Relaxed surfaces of ZrW2PbS6 (P63/m)

Miller indices refer to the conventional cell with roughly a = 5.8 Å, c = 15.1 Å. A slab's termination, or an adsorbate's site, needn't be the most stable one. Unless it was free, the lattice is the bulk crystal's, which may come from another functional.

A (0001) slab (4 Pb, 24 S, 8 W and 4 Zr atoms), relaxed in r2SCAN with the first 14 atoms held:
40
Lattice="5.7719 0 0 0 9.9972 0 0 0 27.9027" pbc="T T F"
Pb 0 0 12.836
Pb 2.886 4.999 12.836
S 3.881 0.08 15.067
S 1.015 1.598 15.067
S 3.762 3.32 15.067
S 0.995 5.079 15.067
S 3.901 6.596 15.067
S 0.876 8.319 15.067
W 0 0 16.619
W 2.886 1.666 16.619
Zr 0 3.332 16.619
W 2.886 4.999 16.619
W 0 6.665 16.619
Zr 2.886 8.331 16.619
S 4.934 1.667 7.539
S 1.866 3.437 7.539
S 4.752 4.894 7.539
S 2.048 6.665 7.54
S 4.752 8.436 7.539
S 1.866 9.892 7.539
Zr 2.888 1.667 9.047
Zr 0.002 6.665 9.047
W 0.002 0 9.073
W 0.003 3.332 9.076
W 2.888 4.998 9.073
W 2.889 8.332 9.076
S 4.9 1.674 10.617
S 1.876 3.404 10.618
S 4.776 4.919 10.617
S 2.015 6.673 10.617
S 4.762 8.403 10.617
S 1.889 9.917 10.617
S 0.872 8.346 18.134
S 3.924 0.11 18.176
S 1.021 1.575 18.179
S 3.749 3.336 18.161
S 1.02 5.08 18.164
S 3.922 6.554 18.179
Pb 3.725 8.331 20.331
Pb 0.842 9.69 20.507

A (0001) slab (4 Pb, 24 S, 8 W and 4 Zr atoms), relaxed in r2SCAN with the first 14 atoms held:
40
Lattice="5.7719 0 0 0 9.9972 0 0 0 27.9027" pbc="T T F"
Pb 0 0 12.836
Pb 2.886 4.999 12.836
S 3.881 0.08 15.067
S 1.015 1.598 15.067
S 3.762 3.32 15.067
S 0.995 5.079 15.067
S 3.901 6.596 15.067
S 0.876 8.319 15.067
W 0 0 16.619
W 2.886 1.666 16.619
Zr 0 3.332 16.619
W 2.886 4.999 16.619
W 0 6.665 16.619
Zr 2.886 8.331 16.619
S 4.932 1.668 7.558
S 1.862 3.441 7.558
S 4.748 4.893 7.558
S 2.047 6.666 7.558
S 4.747 8.439 7.558
S 1.862 9.892 7.558
W 5.771 0.001 9.092
Zr 2.886 1.667 9.061
W -0.001 3.334 9.095
W 2.885 5 9.093
Zr 0 6.666 9.06
W 2.885 8.333 9.095
S 4.895 1.677 10.636
S 1.873 3.402 10.636
S 4.776 4.921 10.635
S 2.008 6.675 10.636
S 4.759 8.401 10.635
S 1.888 9.92 10.636
S 3.923 0.114 18.148
S 1.02 1.577 18.184
S 3.749 3.339 18.162
S 1.018 5.082 18.161
S 3.92 6.556 18.18
S 0.87 8.345 18.155
Pb 3.755 8.527 20.346
Pb 0.896 9.896 20.488

A (11-22) slab (8 Pb, 48 S, 16 W and 8 Zr atoms), relaxed in r2SCAN with the first 32 atoms held:
80
Lattice="9.9972 0 0 0 16.1975 0 0 0 25.8326" pbc="T T F"
S 3.401 11.389 11.172
S 9.917 11.382 11.192
S 6.677 11.339 11.303
W 0 1.478 11.568
Zr 3.332 1.478 11.568
W 6.665 1.478 11.568
Zr 1.666 9.577 11.568
W 4.999 9.577 11.568
W 8.331 9.577 11.568
S 8.319 15.914 11.834
S 5.079 15.871 11.944
S 1.598 15.864 11.964
S 4.918 7.453 12.782
S 8.399 7.46 12.763
S 8.319 2.616 12.94
Pb 0 5.014 12.916
S 1.678 7.411 12.893
Pb 4.999 13.112 12.916
S 1.598 2.567 13.07
S 5.079 2.574 13.05
S 4.918 10.353 13.888
S 8.399 10.361 13.869
S 1.678 10.311 13.999
W 1.666 0.45 14.265
W 4.999 0.45 14.265
Zr 8.331 0.45 14.265
W 0 8.549 14.265
W 3.332 8.549 14.265
Zr 6.665 8.549 14.265
S 3.32 14.885 14.53
S 0.08 14.843 14.641
S 6.596 14.836 14.66
S 1.266 3.325 6.991
S 6.25 2.956 7.113
S 4.807 10.123 7.111
Pb 3.897 4.524 7.251
S 1.683 9.497 7.536
Pb 4.422 12.822 7.647
S 8.461 11.422 7.731
S 1.812 12.41 8.623
Zr 8.097 2.492 8.903
W 0.198 10.547 8.936
Zr 6.457 10.514 8.95
S 3.35 0.701 9.037
W 1.865 2.525 8.967
W 4.91 2.492 9.045
W 3.3 10.436 9.008
S 0.085 0.795 9.166
S 6.544 0.646 9.299
S 9.875 8.481 10.034
S 3.436 8.39 10.135
S 6.671 8.422 10.177
Pb 0.111 14.178 10.214
S 0.049 3.6 10.268
S 6.53 3.643 10.446
S 3.297 3.77 10.388
S 6.697 6.244 15.428
S 3.468 6.375 15.378
S 9.953 6.41 15.551
S 0.088 1.612 15.658
S 3.306 1.615 15.662
S 6.581 1.581 15.75
Pb 0.028 12.113 15.835
S 3.458 9.366 16.535
S 9.914 9.214 16.665
W 5.093 7.514 16.788
S 6.65 9.303 16.803
W 9.974 15.643 16.848
Zr 1.904 7.524 16.923
W 8.129 7.479 16.855
Zr 3.175 15.649 16.865
W 6.79 15.706 16.865
S 8.305 13.922 17.28
S 1.485 13.969 17.585
Pb 0.836 1.97 18.173
S 8.47 0.57 18.333
S 5.146 15.376 18.385
Pb 6.121 5.486 18.551
S 3.734 7.027 18.711
S 8.755 6.642 18.818

A (0001) slab (4 Pb, 24 S, 8 W and 4 Zr atoms), relaxed in r2SCAN:
40
Lattice="5.7719 0 0 0 9.9972 0 0 0 30.1342" pbc="T T F"
Pb 0.027 9.978 7.893
S 3.837 0.072 9.7
S 1.018 1.652 9.706
S 3.73 3.354 9.704
S 1.005 5.08 9.722
S 3.896 6.554 9.72
S 0.902 8.264 9.724
W 0.002 0.002 11.254
W 2.891 1.681 11.254
Zr 5.736 3.359 11.262
W 2.871 4.995 11.271
W 5.754 6.639 11.277
Zr 2.911 8.3 11.275
S 3.883 0.084 12.803
S 1.005 1.599 12.794
S 3.747 3.314 12.831
S 0.988 5.071 12.836
S 3.9 6.585 12.845
S 0.873 8.323 12.804
Pb 0.012 0.002 15.039
Pb 2.863 4.989 15.067
S 4.9 1.679 17.271
S 1.87 3.393 17.309
S 4.764 4.908 17.301
S 2 6.668 17.299
S 4.747 8.404 17.258
S 1.888 9.92 17.268
Zr 2.912 1.634 18.841
W 5.756 3.311 18.85
W 2.871 4.99 18.849
Zr 5.734 6.69 18.829
W 2.892 8.35 18.826
W 0.004 9.995 18.832
S 4.917 1.639 20.399
S 1.857 3.34 20.397
S 4.808 4.919 20.403
S 1.973 6.726 20.379
S 4.75 8.437 20.383
S 1.87 9.91 20.381
Pb 2.846 5.012 22.211

A (11-23) slab (10 Pb, 60 S, 20 W and 10 Zr atoms), relaxed in r2SCAN with the first 40 atoms held:
100
Lattice="9.9972 0 0 4.9986 17.4357 0 0 0 27.4222" pbc="T T F"
Pb 4.999 11.703 11.502
S 4.918 8.827 12.036
S 8.399 8.838 12.018
W 3.332 6.986 12.129
Zr 6.665 6.986 12.129
W 9.997 6.986 12.129
S 11.675 8.768 12.139
S 8.319 17.333 12.407
S 5.079 17.274 12.51
S 11.595 17.264 12.528
Pb 4.999 2.269 12.755
S 3.401 4.71 12.982
S 9.917 4.7 13
S 6.677 4.641 13.103
S 13.318 13.205 13.371
W 4.999 14.988 13.381
Zr 8.331 14.988 13.381
W 11.663 14.988 13.381
S 6.596 13.136 13.492
S 10.078 13.147 13.474
Pb 9.997 10.27 14.007
S 3.401 7.405 14.523
S 9.917 7.394 14.541
Zr 1.666 5.553 14.634
W 4.999 5.553 14.634
W 8.331 5.553 14.634
S 6.677 7.335 14.644
S 13.318 15.9 14.912
S 6.596 15.831 15.033
S 10.078 15.841 15.015
Pb 9.997 0.836 15.26
S 4.918 3.267 15.505
S 8.399 3.277 15.487
S 1.678 3.208 15.608
S 8.319 11.772 15.876
W 6.665 13.555 15.886
W 9.997 13.555 15.886
Zr 13.33 13.555 15.886
S 5.079 11.714 15.979
S 11.595 11.703 15.997
S 6.339 1.725 6.737
S 1.253 1.252 6.767
Pb 8.994 2.834 7.293
Pb 4.984 5.609 7.864
S 3.502 7.761 7.89
S 6.68 7.695 8.043
S 9.862 7.853 7.977
S 13.337 16.13 8.282
Zr 3.096 0.459 8.426
S 10.089 16.216 8.377
W 6.862 0.513 8.518
S 6.54 16.009 8.505
W 9.913 0.441 8.601
Pb 9.959 12.962 9.18
S 3.52 10.371 9.504
W 5.047 8.505 9.63
W 8.368 8.46 9.648
Zr 11.678 8.527 9.615
S 6.693 10.226 9.566
S 9.931 10.428 9.835
S 5.037 1.37 9.947
S 1.54 1.328 10.162
S 8.301 1.433 10.159
S 4.925 6.146 10.516
S 8.423 6.178 10.467
S 11.661 6.145 10.57
S 8.363 14.666 10.842
W 9.999 16.476 10.84
W 6.67 16.424 10.881
Zr 13.317 16.397 10.918
S 5.087 14.581 10.981
S 11.552 14.574 10.962
Pb 4.852 8.86 16.512
S 4.878 5.972 17.04
S 8.436 5.993 17.032
Zr 6.66 4.163 17.126
W 3.286 4.104 17.199
W 10.017 4.087 17.202
S 11.656 5.91 17.176
S 8.346 14.483 17.492
S 5.086 14.391 17.56
S 11.567 14.366 17.561
Pb 10.207 16.744 17.672
S 9.727 1.728 18.019
S 3.495 1.752 17.951
Zr 8.518 12.129 18.297
W 11.668 12.084 18.284
W 4.908 12.151 18.34
S 3.385 10.297 18.361
Pb 10.04 7.351 18.843
S 10.144 10.385 18.893
W 5.217 2.876 19.237
W 8.015 2.865 19.257
Zr 1.652 2.728 19.394
S 9.844 4.413 19.697
S 3.402 4.455 19.651
S 6.621 4.678 19.705
S 6.595 1.053 19.784
S 6.562 11.576 19.773
S 13.232 12.94 19.815

A (11-22) slab (8 Pb, 48 S, 16 W and 8 Zr atoms), relaxed in r2SCAN with the first 32 atoms held:
80
Lattice="9.9972 0 0 0 16.1975 0 0 0 25.8054" pbc="T T F"
S 4.918 10.353 11.322
S 8.399 10.361 11.303
S 1.678 10.311 11.433
W 1.666 0.45 11.698
W 4.999 0.45 11.698
Zr 8.331 0.45 11.698
W 0 8.549 11.698
W 3.332 8.549 11.698
Zr 6.665 8.549 11.698
S 3.32 14.885 11.964
S 0.08 14.843 12.074
S 6.596 14.836 12.094
S 3.401 6.432 12.893
S 9.917 6.425 12.912
Pb 4.999 3.985 13.047
S 6.677 6.382 13.023
Pb 0 12.084 13.047
S 3.32 1.588 13.07
S 0.08 1.546 13.181
S 6.596 1.538 13.2
S 3.401 9.332 13.999
S 9.917 9.325 14.019
S 6.677 9.283 14.129
Zr 1.666 7.52 14.395
W 4.999 7.52 14.395
W 8.331 7.52 14.395
W 0 15.619 14.395
Zr 3.332 15.619 14.395
W 6.665 15.619 14.395
S 8.319 13.857 14.66
S 1.598 13.807 14.79
S 5.079 13.815 14.771
S 0.116 2.34 7.183
S 6.264 2.315 7.225
S 9.856 9.256 7.252
S 3.493 8.357 7.52
S 6.698 8.533 7.58
S 3.15 3.947 7.752
Pb 4.982 6.134 7.831
Pb 9.423 11.934 7.918
S 3.436 11.31 8.485
S 6.768 11.339 8.677
Pb 0.898 4.757 8.772
Zr 3.304 1.689 9.049
Zr 1.679 9.507 9.026
W 5.065 9.53 8.979
W 6.784 1.484 9.144
W 9.819 1.458 9.148
W 8.314 9.469 9.099
S 8.303 15.849 9.153
S 1.592 15.989 9.319
S 5.032 15.99 9.321
S 8.443 7.41 10.223
Pb 4.846 12.959 10.212
S 1.679 7.388 10.335
S 4.939 7.439 10.257
S 8.309 2.763 10.421
S 1.529 2.642 10.547
S 5.104 2.622 10.516
S 1.616 5.193 15.549
S 8.341 5.304 15.534
S 4.884 5.423 15.743
S 8.331 0.472 15.87
S 5.066 0.64 15.91
S 1.589 0.561 15.953
S 8.599 8.341 16.665
W 2.978 6.636 16.751
S 4.729 8.278 16.795
W 0.132 6.448 16.917
W 2.074 14.722 16.918
W 4.662 14.805 16.876
Zr 6.843 6.635 17.015
Zr 8.29 14.45 17.013
Pb 9.341 3.772 17.718
Pb 3.818 12.04 17.904
S 6.295 13.316 17.954
S 0.279 13.575 18.049
S 1.661 6.899 18.62
S 8.269 5.866 18.882
S 3.39 14.49 18.899

A (11-22) slab (8 Pb, 48 S, 16 W and 8 Zr atoms), relaxed in r2SCAN:
80
Lattice="9.9972 0 0 0 16.1975 0 0 0 25.786" pbc="T T F"
S 8.356 3.096 6.139
S 5.326 1.755 7.83
Zr 3.281 3.321 7.779
S 1.309 1.71 7.883
W 6.956 3.475 7.941
W 9.73 3.469 7.963
S 8.48 9.778 8.566
S 1.688 9.729 8.727
S 4.845 9.867 8.659
S 5.089 4.714 8.842
Pb 9.965 7.597 8.765
S 1.577 4.707 8.942
Pb 4.992 15.049 9.098
S 8.323 4.88 9.239
S 8.513 12.564 9.73
S 1.69 12.446 9.857
W 1.731 2.543 10.213
W 4.931 2.563 10.194
W 0.049 10.728 10.165
W 3.347 10.72 10.23
Zr 6.661 10.795 10.157
S 4.902 12.67 10.183
Zr 8.324 2.517 10.291
S 3.341 0.746 10.443
S 0.103 0.721 10.623
S 6.547 0.714 10.619
S 3.386 8.55 11.318
S 9.927 8.529 11.354
S 6.674 8.555 11.4
Pb 5.021 6.124 11.455
Pb 9.984 14.022 11.503
S 3.327 3.725 11.604
S 0.117 3.563 11.783
S 6.555 3.582 11.78
S 9.941 11.373 12.535
S 3.34 11.396 12.552
S 6.695 11.371 12.623
W 4.978 9.632 12.825
W 8.338 9.606 12.83
Zr 3.339 1.505 12.89
Zr 1.659 9.55 12.896
W 0.02 1.424 12.961
W 6.658 1.449 12.956
S 1.659 15.857 13.234
S 8.3 15.882 13.163
S 5.055 15.88 13.251
S 4.882 7.493 14.003
S 8.44 7.473 14.006
S 1.672 7.33 14.182
Pb 9.975 4.932 14.331
Pb 5.011 13.231 14.283
S 5.069 2.526 14.432
S 8.322 2.5 14.386
S 1.612 2.505 14.468
S 4.896 10.335 15.163
S 8.449 10.341 15.167
S 1.658 10.31 15.344
Zr 6.672 8.538 15.495
W 1.651 0.336 15.556
W 4.95 0.328 15.621
Zr 8.335 0.261 15.629
W 0.068 8.493 15.592
W 3.267 8.513 15.573
S 0.096 14.583 15.603
S 3.309 14.807 15.929
S 6.483 14.689 16.056
S 6.673 6.175 16.547
Pb 0.006 12.204 16.688
S 3.421 6.348 16.844
S 9.907 6.342 16.944
Pb 5.03 3.458 17.021
S 0.154 1.188 17.127
S 3.31 1.327 17.059
S 6.516 1.277 17.22
W 5.266 7.586 17.823
W 8.04 7.581 17.845
S 3.69 9.345 17.903
Zr 1.718 7.734 18.007
S 9.67 9.3 17.956
S 6.639 7.96 19.647

A (11-20) slab (8 Pb, 48 S, 16 W and 8 Zr atoms), relaxed in r2SCAN with the first 34 atoms held:
80
Lattice="9.9972 0 0 0 15.1342 0 0 0 26.5646" pbc="T T F"
S 3.401 9.799 11.262
S 9.917 9.799 11.283
S 3.401 12.903 11.262
S 9.917 12.903 11.283
S 6.677 9.799 11.401
S 6.677 12.903 11.401
Pb 4.999 0 12.277
W 1.666 3.784 12.277
W 4.999 3.784 12.277
Zr 8.331 3.784 12.277
Pb 4.999 7.567 12.277
Zr 1.666 11.351 12.277
W 4.999 11.351 12.277
W 8.331 11.351 12.277
S 3.32 2.232 13.153
S 3.32 5.336 13.153
S 0.08 2.232 13.272
S 6.596 2.232 13.293
S 0.08 5.336 13.272
S 6.596 5.336 13.293
S 8.399 9.799 14.148
S 8.399 12.903 14.148
S 4.918 9.799 14.169
S 4.918 12.903 14.169
S 1.678 9.799 14.287
S 1.678 12.903 14.287
Pb 0 0 15.163
W 0 3.784 15.163
Zr 3.332 3.784 15.163
W 6.665 3.784 15.163
Pb 0 7.567 15.163
W 0 11.351 15.163
W 3.332 11.351 15.163
Zr 6.665 11.351 15.163
S 1.155 3.787 7.545
S 5.48 3.785 7.549
S 8.484 9.86 8.228
S 8.483 12.843 8.229
S 1.696 9.902 8.374
S 1.697 12.799 8.374
S 4.882 9.742 8.473
S 4.882 12.96 8.475
Pb 9.983 7.929 9.207
Pb 9.984 14.773 9.208
W 0.049 11.35 9.332
Zr 6.614 11.351 9.329
Zr 3.302 3.785 9.361
W 3.419 11.35 9.374
W 0.151 3.784 9.524
W 6.519 3.785 9.507
S 8.321 2.25 10.127
S 8.321 5.318 10.128
S 1.654 2.191 10.449
S 5.001 2.205 10.406
S 5.001 5.364 10.407
S 1.654 5.377 10.451
S 5.079 5.389 16.05
S 5.083 2.221 16.089
S 8.29 2.203 16.079
S 8.325 5.35 16.076
S 1.608 2.22 16.201
S 1.578 5.351 16.188
S 3.598 9.706 17.03
S 9.724 9.734 17.089
S 3.439 12.906 17.132
S 6.659 13.122 17.071
S 9.875 12.872 17.184
W 5.239 11.344 17.639
Zr 1.708 11.255 17.743
W 8.038 11.335 17.657
W 4.98 3.861 17.932
W 1.797 3.8 17.966
Zr 8.253 3.794 17.977
Pb 5.2 7.199 18.151
Pb 5.718 0.997 18.399
S 3.495 2.376 19.03
S 3.327 5.341 18.978
S 6.623 10.172 19.115
S 6.552 5.094 19.252
S 0.163 3.432 19.526

A (11-23) slab (10 Pb, 60 S, 20 W and 10 Zr atoms), relaxed in r2SCAN with the first 40 atoms held:
100
Lattice="9.9972 0 0 4.9986 17.4357 0 0 0 27.507" pbc="T T F"
Pb 9.997 13.137 11.484
S 3.401 10.271 12
S 9.917 10.26 12.018
W 4.999 8.419 12.111
W 8.331 8.419 12.111
Zr 11.663 8.419 12.111
S 6.677 10.202 12.121
S 8.319 1.33 12.389
S 1.598 1.261 12.51
S 5.079 1.271 12.492
Pb 9.997 3.702 12.737
S 4.918 6.133 12.982
S 8.399 6.143 12.964
S 11.675 6.074 13.084
S 8.319 14.639 13.353
W 6.665 16.421 13.363
W 9.997 16.421 13.363
Zr 13.33 16.421 13.363
S 5.079 14.58 13.456
S 11.595 14.569 13.474
Pb 4.999 11.703 13.989
S 4.918 8.827 14.523
S 8.399 8.838 14.505
W 3.332 6.986 14.616
Zr 6.665 6.986 14.616
W 9.997 6.986 14.616
S 11.675 8.768 14.626
S 8.319 17.333 14.894
S 5.079 17.274 14.997
S 11.595 17.264 15.015
Pb 4.999 2.269 15.242
S 3.401 4.71 15.469
S 9.917 4.7 15.487
S 6.677 4.641 15.59
S 13.318 13.205 15.858
W 4.999 14.988 15.868
Zr 8.331 14.988 15.868
W 11.663 14.988 15.868
S 6.596 13.136 15.979
S 10.078 13.147 15.961
S 3.313 1.585 6.771
S 10.201 2.955 6.952
Pb 10.003 7.037 7.818
S 8.498 9.189 7.876
S 4.875 9.222 7.977
S 11.676 9.151 8.011
S 6.406 0.074 8.342
Zr 8.551 1.767 8.362
W 1.748 1.869 8.531
S 5.292 17.406 8.478
W 4.628 1.655 8.639
Pb 4.946 14.406 9.227
S 11.688 11.664 9.542
S 8.514 11.803 9.48
W 3.357 9.904 9.625
W 10.045 9.936 9.607
Zr 6.668 9.979 9.582
S 6.562 2.737 9.796
S 4.912 11.831 9.759
S 10.036 2.75 10.056
S 3.235 2.892 10.069
Pb 5.054 5.293 10.302
S 3.387 7.611 10.438
S 6.692 7.586 10.533
S 9.929 7.581 10.492
W 6.659 0.47 10.809
S 13.309 16.1 10.815
Zr 3.344 0.424 10.873
W 10.013 0.43 10.866
S 10.091 16.042 10.934
S 6.603 15.988 10.965
Pb 9.843 10.31 16.505
S 3.434 7.43 17.015
S 9.885 7.41 17.019
Zr 1.667 5.596 17.11
W 5.002 5.52 17.174
W 8.302 5.535 17.171
S 6.654 7.331 17.155
S 6.62 15.78 17.516
S 10.093 15.814 17.55
S 13.316 15.856 17.454
Pb 10.14 0.645 17.735
S 8.493 3.185 17.901
S 4.755 3.161 17.981
S 5.108 11.569 18.294
W 9.89 13.569 18.335
S 8.346 11.727 18.356
W 6.678 13.505 18.359
Zr 13.49 13.497 18.387
Pb 5.055 8.894 18.8
W 3.027 4.278 19.22
W 10.212 4.292 19.207
Zr 6.67 4.147 19.377
S 4.861 5.836 19.646
S 8.405 5.89 19.61
S 1.601 2.454 19.685
S 11.628 6.076 19.696
S 11.494 12.718 19.672
S 8.314 14.36 19.845
S 5.139 14.329 19.987

A (12-33) slab (12 Pb, 72 S, 24 W and 12 Zr atoms), relaxed in r2SCAN with the first 46 atoms held:
120
Lattice="15.271 0 0 1.0908 16.1607 0 0 0 25.4695" pbc="T T F"
S 13.894 12.539 10.809
S 5.018 9.193 10.892
Zr 11.999 10.851 10.891
Pb 5.454 14.836 11.039
Zr 13.089 2.66 11.186
S 4.8 4.317 11.185
S 11.194 0.972 11.268
S 8.44 8.969 11.489
W 15.271 10.63 11.481
S 1.814 12.274 11.517
S 8.004 4.144 11.649
W 1.091 2.439 11.776
S 14.617 0.748 11.865
Pb 9.817 6.424 11.923
S 5.018 12.1 11.981
W 3.272 10.409 12.071
S 11.631 8.704 12.197
S 2.55 0.574 12.33
W 4.363 2.218 12.366
S 11.194 3.878 12.357
S 8.44 11.876 12.578
S 14.835 8.53 12.662
Zr 6.545 10.188 12.66
Pb 15.271 14.173 12.808
S 5.74 0.309 13.038
Zr 7.636 1.997 12.955
S 14.617 3.655 12.954
S 2.986 8.307 13.259
W 9.817 9.967 13.25
S 11.631 11.611 13.286
S 2.55 3.481 13.418
W 10.908 1.776 13.545
S 9.163 0.085 13.635
Pb 4.363 5.761 13.693
W 13.089 9.746 13.84
S 14.835 11.437 13.75
S 6.177 8.041 13.967
W 14.18 1.555 14.135
S 5.74 3.216 14.126
S 13.458 16.072 14.099
S 2.986 11.213 14.347
S 9.381 7.868 14.431
Zr 1.091 9.525 14.43
Pb 9.817 13.51 14.577
Zr 2.182 1.335 14.725
S 9.163 2.992 14.723
S 12.792 12.252 6.524
S 0.32 4.395 7.042
S 6.804 2.382 7.685
Zr 8.615 3.953 7.846
S 4.137 10.276 7.914
S 15.874 12.797 7.875
S 3.523 5.657 8.034
S 10.295 2.101 8.236
W 11.371 11.84 8.247
Pb 5.438 7.841 8.479
S 13.543 1.71 8.6
S 7.262 10.184 8.594
W 13.756 11.679 8.641
W 12.175 3.598 8.738
Pb 1.213 6.661 8.673
W 15.028 3.513 8.962
S 6.97 5.354 8.956
S 10.458 9.842 9.025
S 4.093 13.247 8.955
Zr 2.266 11.401 9.148
S 1.4 1.753 9.41
Zr 3.265 3.506 9.425
S 10.312 5.047 9.385
Pb 10.884 15.641 9.398
Pb 1.766 14.617 9.503
S 13.92 9.581 9.648
S 7.239 12.92 9.647
W 5.493 11.298 9.709
S 4.766 1.516 10.032
W 6.589 3.142 9.983
S 13.511 5.054 9.959
S 10.45 12.85 10.193
W 8.719 11.092 10.287
W 9.828 2.915 10.547
S 1.792 9.332 10.457
S 8.013 1.252 10.557
S 1.34 4.614 10.599
S 1.377 15.731 14.822
S 12.868 7.559 14.981
W 4.36 9.271 15.068
S 6.162 10.945 15.054
S 12.376 2.769 15.227
W 5.457 1.092 15.319
S 4.812 15.491 15.396
S 0.681 7.113 15.641
W 7.58 9.052 15.634
S 9.43 10.643 15.589
W 8.654 0.858 15.905
S 7.99 15.403 15.942
S 0.257 2.562 15.968
S 3.885 7.134 16.229
Zr 10.969 8.646 16.18
S 12.794 10.415 16.196
Pb 4.372 12.713 16.24
Zr 11.901 0.603 16.49
S 3.715 2.333 16.591
W 14.417 8.638 16.645
S 11.084 15.1 16.559
S 7.236 6.858 16.678
Pb 13.009 5.389 16.805
W 2.005 8.564 16.877
W 0.421 0.462 16.987
S 6.889 1.991 17.027
S 15.911 10.443 17.002
Pb 8.768 4.266 17.169
W 2.826 0.317 17.363
S 3.877 10.078 17.375
S 10.718 6.423 17.481
S 10.027 1.852 17.681
Zr 5.568 8.24 17.773
S 7.355 9.846 17.915
S 14.696 15.931 17.982
S 13.818 7.762 18.54
S 2.556 16.003 19.083

A (21-32) slab (12 Pb, 72 S, 24 W and 12 Zr atoms), relaxed in r2SCAN with the first 44 atoms held:
120
Lattice="15.271 0 0 4.3631 15.5988 0 0 0 25.9819" pbc="T T F"
S 6.965 14.517 11.15
S 4.085 3.534 11.211
S 7.244 6.722 11.166
S 3.551 11.342 11.244
Zr 2.182 5.196 11.462
W 11.999 12.996 11.462
S 10.487 6.839 11.634
S 10.209 14.634 11.618
Pb 14.18 1.373 11.768
Pb 8.726 9.172 11.768
S 7.244 3.711 11.918
S 6.965 11.506 11.902
W 5.454 5.349 12.073
Zr 15.271 13.148 12.073
S 13.902 7.003 12.292
S 13.368 14.811 12.325
S 10.487 3.827 12.386
S 10.209 11.623 12.37
W 8.726 5.501 12.684
W 18.543 13.301 12.684
S 13.902 3.992 13.044
S 17.061 7.18 12.999
S 16.783 14.975 12.983
S 13.368 11.799 13.077
Zr 11.999 5.654 13.295
W 6.545 13.453 13.295
S 5.033 7.297 13.467
S 4.755 15.092 13.451
Pb 8.726 1.831 13.601
Pb 3.272 9.63 13.601
S 16.783 11.963 13.735
S 1.79 4.168 13.751
W 15.271 5.807 13.906
Zr 9.817 13.606 13.906
S 8.448 7.461 14.125
S 5.033 4.285 14.219
S 4.755 12.08 14.203
S 7.914 15.268 14.158
W 3.272 5.959 14.517
W 13.089 13.759 14.517
S 11.607 7.637 14.832
S 11.329 15.433 14.816
S 8.448 4.449 14.877
S 7.914 12.257 14.91
S 15.264 4.624 6.446
S 13.383 12.232 6.991
S 2.878 5.764 7.448
Pb 15.651 10.613 7.463
S 6.085 13.811 7.74
S 18.211 11.871 7.82
S 6.038 5.917 7.882
Zr 13.438 4.415 7.99
S 2.793 2.926 8.159
Pb 4.394 7.952 8.175
Pb 9.67 0.642 8.31
W 7.488 12.193 8.287
S 6.016 2.935 8.549
S 9.603 5.894 8.548
Zr 11.188 12.269 8.45
W 16.285 4.581 8.554
S 9.262 13.886 8.612
S 6.174 10.427 8.715
W 4.294 4.609 8.99
W 14.262 12.394 9.234
S 12.691 6.289 9.342
S 9.309 10.856 9.371
S 12.494 14.135 9.397
S 9.472 2.896 9.513
Zr 7.605 4.703 9.597
Pb 4.328 1.153 9.718
W 17.249 12.495 9.71
S 15.66 14.259 9.723
S 15.934 6.496 9.836
S 12.686 3.246 10.03
S 12.529 11.011 10.143
W 10.845 4.888 10.235
Zr 5.521 12.666 10.169
S 18.796 14.285 10.413
S 15.918 3.342 10.543
S 4.068 6.556 10.505
S 15.675 11.022 10.692
W 8.809 12.839 10.801
W 14.221 5.073 10.86
Zr 6.536 6.081 15.082
W 16.399 13.904 15.125
S 14.793 7.817 15.194
S 14.583 15.576 15.281
Pb 3.209 2.143 15.586
S 11.364 12.396 15.576
S 11.639 4.621 15.664
W 9.842 6.249 15.772
Zr 4.41 14.087 15.755
S 13.362 0.156 16.007
S 14.813 4.693 16.014
S 14.578 12.494 16.008
S 3.081 7.959 16.051
W 13.129 6.414 16.236
W 7.67 14.244 16.374
S 1.585 0.322 16.75
S 2.943 5.007 16.815
Zr 16.111 6.591 16.847
S 17.76 12.692 16.763
W 10.861 14.322 16.869
S 9.051 8.264 16.998
S 4.768 0.349 17.192
W 4.729 6.643 17.236
S 6.132 4.799 17.34
Pb 7.451 10.9 17.271
S 5.912 13.032 17.547
Zr 14.324 14.446 17.452
W 7.419 6.746 17.722
S 9.111 13.047 17.907
Pb 12.217 1.671 17.993
S 9.257 5.241 18.008
W 16.974 14.524 17.989
S 14.078 6.84 18.361
Pb 11.047 7.165 18.598
S 5.79 8.178 18.633
S 12.112 14.781 18.674
S 15.675 14.308 19.757
